Relaxed surfaces of Al5LiSb5I (Pmn21)

Miller indices refer to the conventional cell with roughly a = 4.4 Å, b = 52.7 Å, c = 6.2 Å. A slab's termination, or an adsorbate's site, needn't be the most stable one. Unless it was free, the lattice is the bulk crystal's, which may come from another functional.

A (031) slab (80 Al, 16 I, 16 Li and 80 Sb atoms), relaxed in r2SCAN+rVV10 with the first 72 atoms held:
192
Lattice="8.7177 0 0 0 55.9468 0 0 0 25.9291" pbc="T T F"
Sb 2.179 40.131 10.989
Sb 6.538 40.131 10.989
Al 0 44.742 11.003
Al 4.359 44.742 11.003
Sb 2.179 2.638 11.057
Sb 6.538 2.638 11.057
Al 0 7.251 11.071
Al 4.359 7.251 11.071
I 0 28.686 11.368
I 4.359 28.686 11.368
Al 2.179 33.446 11.725
Al 6.538 33.446 11.725
Sb 0 47.306 11.742
Sb 4.359 47.306 11.742
Sb 0 9.814 11.811
Sb 4.359 9.814 11.811
Al 2.179 14.425 11.825
Al 6.538 14.425 11.825
Al 2.179 51.919 11.756
Al 6.538 51.919 11.756
Li 0 21.621 12.355
Li 4.359 21.621 12.355
Sb 2.179 36.023 12.427
Sb 6.538 36.023 12.427
Al 0 40.64 12.442
Al 4.359 40.64 12.442
Al 0 3.148 12.51
Al 4.359 3.148 12.51
Sb 2.179 54.482 12.496
Sb 6.538 54.482 12.496
Sb 2.179 16.991 12.589
Sb 6.538 16.991 12.589
I 0 24.316 12.809
I 4.359 24.316 12.809
Li 2.179 29.208 12.965
Li 6.538 29.208 12.965
Sb 0 5.711 13.25
Sb 4.359 5.711 13.25
Sb 0 43.203 13.182
Sb 4.359 43.203 13.182
Al 2.179 47.816 13.195
Al 6.538 47.816 13.195
Al 2.179 10.324 13.263
Al 6.538 10.324 13.263
Sb 2.179 31.788 13.792
Sb 6.538 31.788 13.792
Al 0 36.539 13.88
Al 4.359 36.539 13.88
Sb 2.179 50.379 13.935
Sb 6.538 50.379 13.935
Al 0 54.992 13.949
Al 4.359 54.992 13.949
Sb 2.179 12.887 14.005
Sb 6.538 12.887 14.005
Al 0 17.536 14.035
Al 4.359 17.536 14.035
Li 2.179 24.721 14.371
Li 6.538 24.721 14.371
Sb 0 20.123 14.613
Sb 4.359 20.123 14.613
Sb 0 39.102 14.622
Sb 4.359 39.102 14.622
Al 2.179 43.713 14.635
Al 6.538 43.713 14.635
Sb 0 1.608 14.689
Sb 4.359 1.608 14.689
Al 2.179 6.221 14.702
Al 6.538 6.221 14.702
I 2.179 27.387 15.003
I 6.538 27.387 15.003
Al 0 32.573 15.049
Al 4.359 32.573 15.049
Sb 6.539 30.341 7.278
Sb 8.714 40.342 7.334
Sb 4.364 2.761 7.418
Sb 8.708 2.794 7.413
Sb 4.362 40.371 7.369
Sb 2.18 30.116 7.539
Sb 2.15 11.048 7.942
Sb 6.571 11.039 7.924
Sb 2.21 48.597 7.898
Sb 6.504 48.583 7.879
Al 5.654 8.649 8.305
Al 3.054 8.652 8.313
Al 1.302 46.207 8.291
Al 7.425 46.2 8.282
Al 4.363 31.2 8.378
Al 8.714 31.198 8.379
Sb 0.034 18.17 8.642
Sb 4.335 18.182 8.649
Sb 0.046 0.101 8.746
Al 2.187 3.828 8.716
Al 6.527 3.836 8.714
Al 5.264 35.272 8.675
Al 7.809 35.266 8.671
Sb 0.074 37.702 8.656
Sb 4.289 37.712 8.659
Al 2.156 41.37 8.671
Al 6.561 41.373 8.667
Sb 4.306 0.084 8.765
Li 2.143 22.652 8.754
Al 5.246 53.535 8.799
Al 7.817 53.558 8.793
I 2.178 25.244 8.892
Al 5.247 15.765 8.999
Al 7.846 15.753 9.013
I 6.536 25.675 9.102
Al 8.707 48.841 9.412
Al 4.37 11.231 9.467
Al 8.71 11.163 9.497
Li 6.539 28.643 9.456
Sb 2.207 44.031 9.521
Sb 6.512 44.029 9.523
Al 4.367 48.764 9.45
Sb 2.15 6.507 9.587
Sb 6.566 6.508 9.59
Sb 0.015 33.257 10.15
Sb 4.344 33.257 10.149
Al 2.181 18.119 10.179
Al 6.546 18.181 10.162
Al 6.542 37.609 10.244
Sb 4.346 51.458 10.245
Al 6.541 0.115 10.331
Al 2.179 37.642 10.299
Sb 0.012 51.489 10.253
Al 2.171 0.137 10.371
Sb 0.026 13.748 10.425
Sb 4.332 13.778 10.426
Li 0.168 26.176 10.432
Li 4.188 26.171 10.437
I 6.548 21.183 10.745
I 2.176 20.989 10.832
Li 6.537 23.873 11.039
Sb 6.544 46.22 15.242
Sb 6.54 8.728 15.31
Sb 2.184 8.835 15.447
Sb 2.183 46.329 15.379
Al 4.413 50.48 15.496
Al 8.655 50.614 15.535
Al 4.409 12.928 15.566
Al 8.66 13.05 15.605
Sb 4.36 53.182 16.02
Sb 4.362 15.645 16.069
Al 2.232 20.12 16.124
Al 6.485 20.143 16.127
Sb 4.357 34.971 16.071
Al 2.234 39.715 16.128
Al 6.485 39.697 16.124
Al 2.232 2.166 16.208
Al 6.486 2.15 16.205
Sb 0 15.868 16.238
Sb 0.001 35.102 16.176
Sb 8.712 53.408 16.19
Li 4.478 28.337 16.401
Li 8.599 28.359 16.397
I 2.178 23.217 16.711
I 6.541 23.235 16.745
Al 4.453 46.591 16.824
Al 8.633 46.622 16.817
Al 4.451 9.064 16.901
Al 8.634 9.092 16.889
Sb 6.544 4.819 17.038
Sb 2.177 4.851 17.045
Al 2.271 36.231 17.037
Al 6.445 36.23 17.032
Sb 6.546 42.341 16.981
Sb 2.174 42.374 16.987
Al 2.311 54.494 17.036
Al 6.402 54.498 17.043
Al 2.31 16.881 17.127
Al 6.411 16.886 17.128
I 4.322 30.948 17.238
I 0.026 30.974 17.244
Al 4.383 43.952 17.331
Al 8.697 43.977 17.329
Al 4.382 6.423 17.398
Al 8.698 6.443 17.389
Li 0.031 24.642 17.712
Li 4.329 24.618 17.724
Sb 5.063 11.571 17.843
Sb 8.012 11.597 17.84
Sb 5.063 49.095 17.764
Sb 8.01 49.126 17.759
Sb 2.89 0.696 18.42
Sb 5.821 0.698 18.426
Sb 2.888 38.342 18.425
Sb 5.826 38.336 18.426
Sb 2.897 19.059 18.501
Sb 5.821 19.065 18.498
Li 2.193 28.695 18.462
I 4.349 27.044 18.793
I 0.019 27.067 18.789

A (141) slab (60 Al, 12 I, 12 Li and 60 Sb atoms), relaxed in r2SCAN+rVV10 with the first 55 atoms held:
144
Lattice="7.5564 0 0 2.5012 54.6809 0 0 0 24.4923" pbc="T T F"
Sb 1.403 7.769 10.437
Sb 3.937 21.279 10.408
Sb 6.338 35.324 10.426
Sb 8.947 48.929 10.477
Li 6.266 25.839 10.578
Al 3.919 12.199 10.708
Al 3.905 53.359 10.748
Al 8.947 39.84 10.789
Sb 7.602 23.507 10.926
Sb 5.181 9.868 11.003
Sb 5.168 51.027 11.043
Li 2.359 28.043 11.078
Sb 2.674 37.51 11.099
Al 5.182 0.777 11.314
Al 7.696 14.299 11.274
I 3.637 25.593 11.352
Al 5.171 41.935 11.356
Sb 1.404 11.967 11.57
Sb 6.43 39.603 11.647
Sb 8.946 53.127 11.609
Li 6.137 30.4 11.714
Al 3.92 16.398 11.842
Al 1.404 2.876 11.881
I 7.344 27.951 11.936
Al 8.947 44.035 11.921
Sb 5.182 14.066 12.136
Sb 2.667 0.545 12.176
Sb 2.656 41.705 12.217
Al 5.182 4.975 12.447
Al 7.697 18.494 12.406
Li 2.488 32.557 12.39
I 3.566 30.048 12.502
Al 5.169 46.135 12.487
Sb 6.445 2.644 12.742
Sb 1.405 16.164 12.703
Sb 6.432 43.804 12.782
Al 1.404 7.074 13.013
Al 3.942 20.619 12.997
Al 6.262 34.957 13.034
Al 8.947 48.233 13.053
I 7.415 32.38 13.183
Sb 2.667 4.743 13.308
Sb 5.179 18.267 13.267
Sb 2.654 45.902 13.348
Al 7.525 22.513 13.365
Al 5.182 9.173 13.58
Al 5.169 50.333 13.62
Al 2.678 36.779 13.669
Sb 1.423 20.352 13.846
Sb 6.445 6.842 13.874
Sb 3.823 34.397 13.863
Sb 6.432 48.002 13.915
Li 3.751 24.911 14.015
Al 1.404 11.272 14.146
Al 8.947 52.431 14.186
Sb 0.991 21.614 7.287
Sb 7.945 10.684 7.406
Sb 8.013 51.613 7.446
Sb 5.972 38.048 7.668
Al 6.334 12.59 7.948
I 6.552 26.172 7.895
Al 6.443 53.545 7.939
Sb 3.665 12.432 7.976
Sb 3.794 53.428 7.983
Sb 1.848 40.056 8.063
Al 4.537 40.161 8.29
I 2.56 28.417 8.363
Li 5.286 28.442 8.385
Al 0.348 1.084 8.473
Al 2.749 14.831 8.464
Sb 5.261 1.168 8.552
Sb 7.638 14.83 8.552
Al 7.908 47.261 8.602
Sb 5.67 42.522 8.682
Al 8.373 42.361 8.764
Al 2.332 19.739 8.871
Li 1.46 30.853 8.936
I 6.287 30.906 8.938
Al 4.071 3.422 8.979
Al 6.258 17.006 8.995
Sb 3.669 17.225 9.137
Li 1.438 25.845 9.115
Li 4.976 33.339 9.144
Sb 1.464 3.41 9.159
Al 4.228 44.674 9.166
Sb 9.175 44.808 9.307
Al 7.792 5.703 9.419
Al 6.628 21.533 9.402
Al 1.981 22.659 9.447
I 2.391 33.206 9.647
Sb 5.198 5.643 9.744
Al 7.875 37.336 9.654
Al 3.933 7.98 9.771
Sb 5.48 46.855 9.835
Sb 7.534 19.069 9.875
Al 7.689 10.217 9.97
Al 3.944 48.983 10.059
Al 7.712 51.311 10.052
Al 5.103 37.685 10.154
Sb 2.667 8.906 14.405
Al 6.441 38.954 14.366
Sb 5.107 22.489 14.469
Sb 2.662 50.072 14.459
Sb 7.699 36.596 14.576
Al 5.166 13.242 14.761
I 8.669 24.487 14.841
Li 7.493 27.32 14.798
Al 5.234 54.331 14.791
Al 2.531 40.861 14.885
Sb 6.469 10.912 15.026
Sb 6.49 52.013 15.155
Al 1.444 15.226 15.303
Li 3.754 29.347 15.264
Sb 3.823 38.49 15.313
Al 6.542 1.738 15.379
Al 6.447 42.99 15.419
Al 5.83 20.234 15.489
I 4.904 26.904 15.459
Al 3.34 6.692 15.558
Al 3.207 47.817 15.603
Sb 2.719 12.916 15.735
Sb 2.754 54.112 15.709
Al 2.775 3.648 15.942
Al 5.224 17.181 15.882
Sb 7.661 40.681 15.916
Al 2.685 44.835 15.989
Al 6.232 5.287 16.095
Al 1.127 18.794 16.074
I 8.742 29.478 16.063
Al 6.167 46.522 16.148
Sb 4.061 1.421 16.242
Sb 6.528 14.958 16.234
Li 8.06 32.186 16.228
Al 2.19 36.333 16.33
Sb 3.968 42.593 16.279
Al 3.771 33.651 16.352
I 5.222 31.508 16.721
Sb 0.317 3.512 16.946
Sb 2.767 16.998 16.89
Sb 7.784 44.73 17.013
Sb 4.064 5.445 17.61
Sb 6.504 18.983 17.558
Sb 3.989 46.614 17.664
Sb 2.083 34.384 18.054

A (141) slab (60 Al, 12 I, 12 Li and 60 Sb atoms), relaxed in r2SCAN+rVV10 with the first 55 atoms held:
144
Lattice="7.5564 0 0 2.5012 54.6809 0 0 0 24.4923" pbc="T T F"
Sb 1.403 7.769 10.437
Sb 3.937 21.279 10.408
Sb 6.338 35.324 10.426
Sb 8.947 48.929 10.477
Li 6.266 25.839 10.578
Al 3.919 12.199 10.708
Al 3.905 53.359 10.748
Al 8.947 39.84 10.789
Sb 7.602 23.507 10.926
Sb 5.181 9.868 11.003
Sb 5.168 51.027 11.043
Li 2.359 28.043 11.078
Sb 2.674 37.51 11.099
Al 5.182 0.777 11.314
Al 7.696 14.299 11.274
I 3.637 25.593 11.352
Al 5.171 41.935 11.356
Sb 1.404 11.967 11.57
Sb 6.43 39.603 11.647
Sb 8.946 53.127 11.609
Li 6.137 30.4 11.714
Al 3.92 16.398 11.842
Al 1.404 2.876 11.881
I 7.344 27.951 11.936
Al 8.947 44.035 11.921
Sb 5.182 14.066 12.136
Sb 2.667 0.545 12.176
Sb 2.656 41.705 12.217
Al 5.182 4.975 12.447
Al 7.697 18.494 12.406
Li 2.488 32.557 12.39
I 3.566 30.048 12.502
Al 5.169 46.135 12.487
Sb 6.445 2.644 12.742
Sb 1.405 16.164 12.703
Sb 6.432 43.804 12.782
Al 1.404 7.074 13.013
Al 3.942 20.619 12.997
Al 6.262 34.957 13.034
Al 8.947 48.233 13.053
I 7.415 32.38 13.183
Sb 2.667 4.743 13.308
Sb 5.179 18.267 13.267
Sb 2.654 45.902 13.348
Al 7.525 22.513 13.365
Al 5.182 9.173 13.58
Al 5.169 50.333 13.62
Al 2.678 36.779 13.669
Sb 1.423 20.352 13.846
Sb 6.445 6.842 13.874
Sb 3.823 34.397 13.863
Sb 6.432 48.002 13.915
Li 3.751 24.911 14.015
Al 1.404 11.272 14.146
Al 8.947 52.431 14.186
Sb 0.997 21.608 7.291
Sb 7.8 10.529 7.379
Sb 8.004 51.63 7.448
Sb 5.967 38.056 7.669
Al 6.337 12.551 7.929
I 6.552 26.169 7.895
Al 6.432 53.56 7.943
Sb 3.691 12.451 7.987
Sb 3.784 53.436 7.987
Sb 1.847 40.064 8.067
Al 4.538 40.172 8.291
I 2.561 28.419 8.363
Li 5.288 28.441 8.384
Al 0.339 1.094 8.47
Al 2.76 14.836 8.47
Sb 5.255 1.181 8.558
Sb 7.652 14.802 8.551
Al 7.916 47.277 8.562
Sb 5.669 42.531 8.685
Al 8.374 42.372 8.759
Al 2.339 19.733 8.877
Li 1.46 30.855 8.936
I 6.287 30.905 8.939
Al 4.062 3.436 8.975
Al 6.273 16.98 8.998
Sb 3.681 17.225 9.14
Li 1.439 25.85 9.11
Li 4.976 33.339 9.143
Sb 1.452 3.418 9.162
Al 4.226 44.686 9.171
Sb 9.173 44.816 9.311
Al 7.786 5.725 9.379
Al 6.633 21.524 9.407
Al 1.983 22.661 9.448
I 2.392 33.207 9.648
Sb 5.199 5.652 9.744
Al 7.872 37.34 9.655
Al 3.929 7.981 9.785
Sb 5.494 46.857 9.839
Sb 7.54 19.056 9.872
Al 7.688 10.208 9.962
Al 3.946 48.976 10.069
Al 7.714 51.31 10.053
Al 5.102 37.684 10.154
Sb 2.666 8.905 14.408
Al 6.442 38.956 14.365
Sb 5.108 22.487 14.472
Sb 2.661 50.071 14.462
Sb 7.697 36.597 14.577
Al 5.195 13.228 14.757
I 8.669 24.485 14.843
Li 7.493 27.32 14.798
Al 5.247 54.328 14.792
Al 2.528 40.86 14.878
Sb 6.475 10.895 15.055
Sb 6.492 52.007 15.164
Al 1.46 15.245 15.303
Li 3.754 29.346 15.263
Sb 3.821 38.49 15.317
Al 6.54 1.748 15.377
Al 6.452 42.992 15.416
Al 5.838 20.233 15.488
I 4.904 26.903 15.46
Al 3.301 6.688 15.573
Al 3.208 47.817 15.606
Sb 2.729 12.929 15.71
Sb 2.756 54.12 15.695
Al 2.778 3.645 15.943
Al 5.237 17.187 15.878
Sb 7.659 40.68 15.923
Al 2.689 44.836 15.987
Al 6.234 5.296 16.094
Al 1.141 18.801 16.076
I 8.741 29.477 16.064
Al 6.171 46.525 16.148
Sb 6.54 14.959 16.229
Li 8.057 32.185 16.225
Sb 4.064 1.417 16.252
Al 2.188 36.333 16.33
Sb 3.968 42.588 16.277
Al 3.768 33.649 16.351
I 5.221 31.507 16.72
Sb 0.317 3.516 16.946
Sb 2.782 17.006 16.897
Sb 7.786 44.729 17.014
Sb 4.068 5.441 17.612
Sb 6.517 18.983 17.558
Sb 3.992 46.61 17.664
Sb 2.08 34.383 18.053

A (131) slab (60 Al, 12 I, 12 Li and 60 Sb atoms), relaxed in r2SCAN+rVV10 with the first 54 atoms held:
144
Lattice="7.5564 0 0 -0.0132 53.8633 0 0 0 24.6381" pbc="T T F"
I 7.415 31.983 10.518
Sb 5.182 13.639 10.642
Al 0.14 18.076 10.63
Al 5.182 0.325 10.671
Al 2.678 36.404 10.722
Sb 2.654 49.75 10.683
Al 1.404 2.456 11.102
Sb 1.405 15.769 11.074
Al 3.942 20.234 11.083
Sb 3.823 34.039 11.069
Al 6.433 38.569 11.143
Sb 6.432 51.881 11.114
Al 7.525 22.147 11.33
Sb 2.667 0.148 11.545
Al 5.182 4.587 11.533
Sb 5.179 17.905 11.504
Sb 0.159 36.264 11.601
Al 2.656 40.696 11.575
Li 3.751 24.583 11.826
Sb 1.423 20.022 11.948
Sb 6.445 2.279 11.976
Al 1.404 6.718 11.964
Sb 3.916 38.387 12.015
Al 6.433 42.828 12.005
Li 7.401 26.815 12.185
Sb 5.087 22.278 12.322
Sb 2.667 4.41 12.407
Al 5.182 8.849 12.396
Sb 0.141 40.521 12.45
Al 2.655 44.959 12.436
I 1.122 24.387 12.614
Li 3.623 29.207 12.669
Sb 6.445 6.541 12.839
Al 1.404 10.979 12.827
Sb 3.918 42.652 12.88
Al 6.433 47.09 12.867
I 4.83 26.778 13.047
Li 7.53 31.403 13.206
Sb 2.667 8.672 13.27
Al 5.182 13.111 13.258
Sb 0.14 44.782 13.311
Al 2.654 49.221 13.298
I 1.052 28.906 13.478
Sb 6.446 10.803 13.701
Al 1.406 15.242 13.69
Al 3.747 33.839 13.696
Sb 3.918 46.913 13.742
Al 6.432 51.351 13.729
I 4.901 31.276 14.008
Sb 2.667 12.933 14.132
Al 5.182 17.37 14.12
Al 0.164 35.698 14.212
Sb 0.139 49.044 14.173
Al 2.654 53.483 14.161
Al 2.439 22.707 7.018
Sb 0.545 15.295 7.16
Sb 5.669 51.5 7.192
Sb 3.413 15.792 7.409
Sb 0.937 52.181 7.479
Sb 6.799 35.042 7.582
Al 1.357 43.646 7.663
Al 2.768 18.264 7.848
Sb 0.158 18.124 7.9
Sb 4.932 0.425 7.954
Al 7.529 0.681 8.049
Sb 2.366 36.519 7.967
Al 5.05 36.874 7.959
Al 6.379 20.404 8.204
Al 1.526 38.949 8.331
Sb 1.436 2.907 8.392
Sb 3.806 20.592 8.396
Sb 6.409 39.104 8.432
Sb 5.048 5.096 8.743
Sb 0.179 22.566 8.688
Li 6.185 24.795 8.687
Al 5.083 41.335 8.762
Sb 2.491 41.327 8.907
I 3.547 24.932 9.025
Al 0.063 5.047 9.147
Li 2.44 27.318 9.192
Sb 1.383 7.334 9.269
Sb 6.587 43.399 9.323
Sb 5.073 9.272 9.445
I 7.315 27.288 9.381
Al 3.99 2.662 9.517
Al 5.118 45.55 9.529
Al 0.111 14.031 9.602
Al 5.138 50.214 9.572
Li 6.218 29.755 9.652
Li 2.427 32.232 9.693
Sb 2.527 45.295 9.709
I 3.546 29.677 9.848
Al 1.383 47.625 9.903
Al 3.825 11.476 10.023
Sb 1.223 11.587 10.094
Al 3.857 15.941 10.128
Al 6.194 34.699 10.111
Sb 6.323 47.798 10.166
Al 1.327 52.078 10.157
Al 3.903 7.013 10.318
Al 7.501 9.263 10.563
Al 1.419 19.088 14.594
Al 3.922 37.929 14.648
Al 6.377 1.509 14.653
Sb 6.5 14.89 14.723
Al 5.219 21.239 14.802
Sb 1.357 33.375 14.756
Sb 3.954 51 14.777
Al 2.806 3.773 15.09
Sb 2.598 21.386 15.081
Sb 5.143 35.57 15.113
Sb 2.78 16.918 15.208
Al 0.066 40.014 15.231
Sb 0.194 53.147 15.194
Sb 0.107 3.787 15.254
Li 1.105 23.722 15.454
Al 6.276 6.11 15.556
Sb 6.519 19.099 15.637
Al 3.877 42.02 15.551
Sb 3.925 1.408 15.669
Sb 1.466 37.506 15.67
Li 4.675 26.164 15.925
Al 4.797 48.687 15.881
Al 2.55 8.05 15.961
Al 0.096 44.103 15.96
Al 7.124 12.588 16.054
Li 0.517 28.054 16.11
I 6.013 23.519 16.154
Sb 5.149 39.737 16.17
Al 6.079 10.052 16.301
Al 2.752 35.058 16.336
Al 3.622 45.875 16.251
Al 2.089 11.714 16.405
Al 7.204 47.617 16.354
Sb 3.832 5.771 16.537
I 2.069 25.96 16.633
Sb 1.411 41.881 16.585
Li 4.657 31.28 16.917
Sb 0.049 7.98 16.966
Sb 5.181 43.95 17.02
I 5.637 28.6 17.067
Sb 3.69 9.976 17.533
Sb 1.307 46.036 17.575
I 3.468 33.416 18.346

A (131) slab (60 Al, 12 I, 12 Li and 60 Sb atoms), relaxed in r2SCAN+rVV10 with the first 54 atoms held:
144
Lattice="7.5564 0 0 -0.0132 53.8633 0 0 0 24.6381" pbc="T T F"
I 7.415 31.983 10.518
Sb 5.182 13.639 10.642
Al 0.14 18.076 10.63
Al 5.182 0.325 10.671
Al 2.678 36.404 10.722
Sb 2.654 49.75 10.683
Al 1.404 2.456 11.102
Sb 1.405 15.769 11.074
Al 3.942 20.234 11.083
Sb 3.823 34.039 11.069
Al 6.433 38.569 11.143
Sb 6.432 51.881 11.114
Al 7.525 22.147 11.33
Sb 2.667 0.148 11.545
Al 5.182 4.587 11.533
Sb 5.179 17.905 11.504
Sb 0.159 36.264 11.601
Al 2.656 40.696 11.575
Li 3.751 24.583 11.826
Sb 1.423 20.022 11.948
Sb 6.445 2.279 11.976
Al 1.404 6.718 11.964
Sb 3.916 38.387 12.015
Al 6.433 42.828 12.005
Li 7.401 26.815 12.185
Sb 5.087 22.278 12.322
Sb 2.667 4.41 12.407
Al 5.182 8.849 12.396
Sb 0.141 40.521 12.45
Al 2.655 44.959 12.436
I 1.122 24.387 12.614
Li 3.623 29.207 12.669
Sb 6.445 6.541 12.839
Al 1.404 10.979 12.827
Sb 3.918 42.652 12.88
Al 6.433 47.09 12.867
I 4.83 26.778 13.047
Li 7.53 31.403 13.206
Sb 2.667 8.672 13.27
Al 5.182 13.111 13.258
Sb 0.14 44.782 13.311
Al 2.654 49.221 13.298
I 1.052 28.906 13.478
Sb 6.446 10.803 13.701
Al 1.406 15.242 13.69
Al 3.747 33.839 13.696
Sb 3.918 46.913 13.742
Al 6.432 51.351 13.729
I 4.901 31.276 14.008
Sb 2.667 12.933 14.132
Al 5.182 17.37 14.12
Al 0.164 35.698 14.212
Sb 0.139 49.044 14.173
Al 2.654 53.483 14.161
Al 2.439 22.703 7.011
Sb 0.553 15.29 7.159
Sb 5.651 51.521 7.195
Sb 3.42 15.792 7.409
Sb 0.922 52.186 7.477
Sb 6.753 34.991 7.572
Al 1.353 43.656 7.667
Al 2.768 18.263 7.847
Sb 4.942 0.461 7.948
Sb 0.158 18.118 7.901
Sb 2.38 36.543 7.977
Al 5.049 36.869 7.959
Al 7.539 0.692 8.062
Al 6.38 20.403 8.194
Al 1.522 38.966 8.33
Sb 1.445 2.917 8.387
Sb 3.807 20.591 8.394
Sb 6.408 39.109 8.434
Sb 5.057 5.089 8.743
Sb 0.181 22.562 8.685
Li 6.183 24.786 8.689
Al 5.082 41.341 8.764
Sb 2.486 41.338 8.909
I 3.547 24.933 9.024
Al 0.068 5.033 9.192
Li 2.439 27.314 9.19
Sb 1.406 7.312 9.258
Sb 6.586 43.405 9.325
I 7.315 27.287 9.379
Al 3.987 2.671 9.517
Sb 5.095 9.26 9.482
Al 5.116 45.558 9.532
Al 0.112 14.032 9.602
Al 5.132 50.22 9.57
Li 6.219 29.746 9.656
Li 2.433 32.224 9.695
Sb 2.524 45.298 9.707
I 3.547 29.676 9.847
Al 1.382 47.63 9.895
Al 3.846 11.466 10.043
Sb 1.241 11.59 10.104
Al 3.858 15.944 10.127
Al 6.199 34.684 10.115
Sb 6.324 47.805 10.161
Al 1.328 52.077 10.154
Al 3.914 6.99 10.355
Al 7.549 9.253 10.535
Al 6.372 1.526 14.644
Al 1.423 19.102 14.587
Al 3.921 37.94 14.65
Sb 6.501 14.889 14.727
Al 5.219 21.238 14.803
Sb 1.357 33.377 14.756
Sb 3.957 50.996 14.777
Al 2.794 3.78 15.09
Sb 2.604 21.393 15.11
Sb 5.14 35.579 15.112
Sb 2.777 16.922 15.206
Al 0.064 40.017 15.227
Sb 0.187 53.164 15.179
Sb 0.102 3.801 15.284
Li 1.114 23.723 15.472
Al 6.265 6.105 15.565
Sb 6.523 19.098 15.635
Al 3.883 42.046 15.559
Sb 3.919 1.42 15.662
Sb 1.464 37.511 15.67
Li 4.681 26.145 15.926
Al 2.535 8.047 15.956
Al 0.07 44.132 15.963
Al 4.657 48.657 15.988
Al 7.108 12.585 16.055
Li 0.514 28.05 16.11
I 6.021 23.526 16.155
Sb 5.146 39.752 16.17
Al 6.067 10.067 16.312
Al 2.756 35.053 16.338
Al 3.62 45.989 16.302
Al 2.072 11.693 16.382
Al 7.139 47.657 16.359
Sb 3.817 5.774 16.54
I 2.075 25.971 16.641
Sb 1.402 41.903 16.559
Li 4.657 31.261 16.923
Sb 0.035 7.989 16.956
Sb 5.154 44 17.022
I 5.636 28.598 17.069
Sb 3.669 9.971 17.529
Sb 1.256 46.074 17.572
I 3.47 33.412 18.344
